Relaxed structures from a DFT study of these cases, among others:
- the reaction Ga(NMe2)* + F* + HNMe2(g) → Ga(NMe2)2* + HF(g) at a top Ga atom (originally bonded to 5 F) on GaF3(01-12) at its fivefold site
- the reaction Ga(NMe2)2* + F* → Ga vacancy + GaF(NMe2)2(g) at a top Ga atom (originally bonded to 5 F) on GaF3(01-12) at its fivefold site
- the reaction Ga* + 3 F* → Ga vacancy + GaF3(g) at a top Ga atom (originally bonded to 5 F) on GaF3(01-12) at its fivefold site
- the reaction Ga* + 3 F* + 2 HNMe2(g) → Ga vacancy + GaF(NMe2)2(g) + 2 HF(g) at a top Ga atom (originally bonded to 5 F) on GaF3(01-12) at its fivefold site
- the vacancy left by removing a top Ga atom (originally bonded to 5 F) and 3 F on GaF3(01-12) at its fivefold site
- the etch reaction GaF3(s) + 2 HNMe2(g) → GaF(NMe2)2(g) + 2 HF(g) of bulk GaF3 (R-3c)
- gaseous GaF(NMe2)2
- the reaction Ga(NMe2)* + F* + Ga(NMe2)3(g) → Ga(NMe2)2* + GaF(NMe2)2(g) at a top Ga atom (originally bonded to 5 F) on GaF3(01-12) at its fivefold site

They can include metastable forms and reference structures, such as a clean host or a free molecule. Learned potentials proposed many of the starting structures, and made any amorphous part.

A slab (C4F142Ga48H12N2), relaxed in r2SCAN+rVV10 with the first 56 atoms held:
208
Lattice="14.2072 0 0 0.9766 14.1736 0 0 0 30" pbc="T T F"
F 6.819 0.623 6
F 13.922 0.623 6
F 3.511 4.167 6.001
F 10.614 4.166 6
F 7.306 7.71 6
F 14.411 7.71 6
F 3.999 11.253 6
F 11.103 11.253 6
F 2.131 0.551 7.268
F 9.235 0.551 7.268
F 4.355 1.89 7.332
F 11.459 1.89 7.331
F 5.927 4.095 7.269
F 13.031 4.095 7.268
F 1.047 5.433 7.332
F 8.151 5.433 7.331
F 2.62 7.638 7.269
F 9.723 7.638 7.268
F 4.843 8.977 7.332
F 11.947 8.977 7.331
F 6.415 11.182 7.269
F 13.519 11.181 7.269
F 1.536 12.52 7.332
F 8.639 12.52 7.331
Ga 0.254 0.226 7.605
Ga 7.357 0.226 7.605
Ga 4.05 3.77 7.606
Ga 11.153 3.77 7.605
Ga 0.742 7.313 7.606
Ga 7.846 7.313 7.605
Ga 4.538 10.857 7.606
Ga 11.642 10.857 7.605
Ga 3.792 0.278 8.02
Ga 10.896 0.278 8.02
Ga 0.484 3.821 8.02
Ga 7.588 3.821 8.02
Ga 4.28 7.365 8.02
Ga 11.384 7.365 8.02
Ga 0.973 10.908 8.02
Ga 8.076 10.908 8.02
F 7.137 2.047 8.249
F 14.241 2.047 8.249
F 2.252 3.317 8.225
F 9.355 3.317 8.225
F 3.829 5.591 8.25
F 10.933 5.591 8.249
F 6.048 6.86 8.226
F 13.151 6.86 8.225
F 7.626 9.134 8.249
F 14.729 9.134 8.25
F 2.74 10.403 8.226
F 9.844 10.403 8.225
F 4.318 12.678 8.249
F 11.421 12.678 8.249
F 6.536 13.947 8.225
F 13.639 13.947 8.225
F 4.583 3.442 9.461
F 11.67 3.443 9.474
F 1.235 7.034 9.515
F 8.319 7.028 9.509
F 5.067 10.532 9.464
F 12.169 10.531 9.451
F 1.767 14.06 9.456
F 8.855 14.068 9.463
F 3.414 0.875 9.713
F 10.514 0.862 9.712
F 7.227 4.424 9.708
F 14.328 4.408 9.709
F 3.939 8 9.7
F 10.996 7.953 9.708
F 7.693 11.495 9.715
F 14.78 11.561 9.685
F 13.337 7.974 10.806
F 1.535 9.365 10.783
F 2.952 11.535 10.846
F 10.043 11.52 10.843
F 12.876 0.841 10.855
F 5.768 0.884 10.859
F 1.028 2.22 10.868
F 8.129 2.231 10.855
F 2.486 4.41 10.854
F 9.589 4.411 10.882
F 4.841 5.788 10.892
F 11.937 5.764 10.912
F 5.295 12.874 10.883
F 12.393 12.862 10.878
F 6.255 7.982 10.968
F 8.595 9.322 10.963
Ga 0.479 0.453 11.195
Ga 7.576 0.469 11.208
Ga 4.282 4.009 11.211
Ga 11.399 3.99 11.248
Ga 4.745 11.096 11.204
Ga 11.845 11.085 11.192
Ga 8.071 7.54 11.315
Ga 0.933 7.589 11.341
Ga 1.191 11.07 11.409
Ga 4.027 0.476 11.477
Ga 11.126 0.457 11.478
Ga 0.736 4.019 11.477
Ga 7.841 4.008 11.466
Ga 4.491 7.565 11.459
Ga 11.648 7.554 11.475
Ga 8.301 11.112 11.48
F 9.315 0.044 11.843
F 2.219 0.054 11.846
F 10.842 2.263 11.838
F 13.149 3.532 11.812
F 6.026 3.57 11.803
F 0.423 5.811 11.848
F 2.742 7.118 11.81
F 9.838 7.075 11.791
F 11.329 9.398 11.814
F 6.486 10.701 11.843
F 13.595 10.703 11.815
F 8.004 12.945 11.83
F 3.748 2.295 11.851
F 7.516 5.817 11.853
F 4.222 9.399 11.867
F 0.954 12.905 11.854
F 7.196 1.121 12.98
F 14.271 1.069 12.972
F 11.094 4.521 13.032
F 3.926 4.63 12.993
F 0.642 8.282 12.952
F 4.346 11.736 12.984
F 11.448 11.745 12.975
F 7.696 8.101 13.122
F 4.55 0.113 13.246
F 1.265 3.586 13.215
F 8.381 3.646 13.211
F 12.246 7.314 13.243
F 1.757 10.761 13.202
F 8.853 10.853 13.238
F 11.657 0.102 13.254
F 4.945 7.251 13.301
F 10.106 8.41 13.941
F 13.837 11.706 14.344
F 2.47 1.044 14.437
F 12.058 2.411 14.425
F 6.311 4.547 14.361
F 1.793 5.885 14.435
F 8.613 6.026 14.421
F 6.726 11.736 14.376
F 9.589 1.047 14.489
F 4.9 2.406 14.472
F 13.434 4.748 14.515
F 9.136 13.139 14.48
F 5.37 9.548 14.627
Ga 0.666 0.83 14.655
Ga 7.765 0.759 14.673
Ga 4.521 4.212 14.659
F 12.292 9.61 14.748
Ga 4.951 11.347 14.655
Ga 12.006 11.419 14.661
F 2.026 13.143 14.676
Ga 11.624 4.179 14.796
Ga 8.5 7.848 14.832
Ga 1.45 11.397 14.902
Ga 8.112 4.264 15.042
Ga 1.091 4.365 15.023
Ga 11.531 7.769 14.995
Ga 4.284 0.677 15.087
Ga 11.398 0.732 15.079
F 11.107 5.949 15.083
H 14.579 7.374 15.068
Ga 4.97 7.677 15.099
Ga 8.508 11.401 15.072
F 9.893 3.695 15.31
F 3.261 10.918 15.313
F 6.127 0.259 15.388
F 13.281 0.301 15.415
F 7.592 2.404 15.443
F 0.528 2.49 15.397
F 2.932 3.723 15.44
F 8.076 9.583 15.375
F 10.366 11.03 15.442
F 4.527 5.848 15.534
F 4.781 12.999 15.46
F 11.971 13.047 15.497
F 6.728 7.442 15.566
H 14.197 9.012 15.616
C 14.25 7.973 15.915
F 3.688 8.222 16.133
F 9.857 7.792 16.176
N 12.905 7.525 16.402
F 0.875 10.929 16.472
F 12.138 4.283 16.639
F 7.695 4.813 16.649
F 3.858 1.218 16.695
F 11.114 1.286 16.708
H 2.176 6.398 16.741
H 0.763 7.912 16.732
F 8.083 11.955 16.676
N 0.749 4.815 16.941
Ga 13.238 5.72 17.134
H 12.444 9.424 17.239
C 1.879 5.645 17.463
H 13.969 3.032 17.606
C 12.51 8.386 17.567
H 2.733 4.993 17.652
H 1.535 3.021 17.763
C 0.634 3.63 17.856
H 11.552 8.061 17.967
H 1.591 6.112 18.408
H 13.264 8.317 18.35
H 0.541 3.985 18.883
F 12.961 5.865 18.857
